Relaxed surfaces of Nb2WSe2S4 (Cm)

Miller indices refer to the conventional cell with roughly a = 5.8 Å, b = 10.0 Å, c = 6.9 Å, beta = 106.3°. A slab's termination, or an adsorbate's site, needn't be the most stable one. Unless it was free, the lattice is the bulk crystal's, which may come from another functional.

A (001) slab (4 Nb, 8 S, 4 Se and 2 W atoms), relaxed in r2SCAN+D4 with the first 6 atoms held:
18
Lattice="5.7662 0 0 2.8831 5.0043 0 0 0 24.3021" pbc="T T F"
S 4.835 0 10.473
Se 1.897 1.637 10.639
Se 4.78 3.367 10.639
S 2.928 0 13.663
S 5.737 1.623 13.71
S 2.854 3.382 13.71
S 4.849 0 7.387
S 1.891 1.621 7.437
S 4.775 3.384 7.437
W 0.93 0 8.948
Nb 3.852 1.654 8.93
Nb 6.736 3.35 8.93
W 4.777 0 15.211
Nb 1.931 1.655 15.201
Nb 4.814 3.349 15.201
S 2.916 0 16.741
Se 5.743 1.635 16.915
Se 2.859 3.369 16.915
